Relaxed crystal structures

LaNi4Pd8 (I4/mmm), relaxed in r2SCAN:
{"group": "I4/mmm", "cell": {"a": 8.83, "c": 5.012}, "sites": [["La", "2a", 0, 0, 0], ["Ni", "8f", 0.25, 0.25, 0.25], ["Pd", "8i", 0.3471, 0, 0], ["Pd", "8j", 0.2781, 0.5, 0]]}

CoNi2Pd (P4/mmm), relaxed in r2SCAN:
{"group": "P4/mmm", "cell": {"a": 3.69, "c": 3.499}, "sites": [["Co", "1a", 0, 0, 0], ["Pd", "1c", 0.5, 0.5, 0], ["Ni", "2e", 0, 0.5, 0.5]]}

Co2Ni5Pd (P4/mmm), relaxed in r2SCAN:
{"group": "P4/mmm", "cell": {"a": 3.589, "c": 6.989}, "sites": [["Co", "1a", 0, 0, 0], ["Pd", "1c", 0.5, 0.5, 0], ["Ni", "4i", 0, 0.5, 0.2631], ["Co", "1b", 0, 0, 0.5], ["Ni", "1d", 0.5, 0.5, 0.5]]}
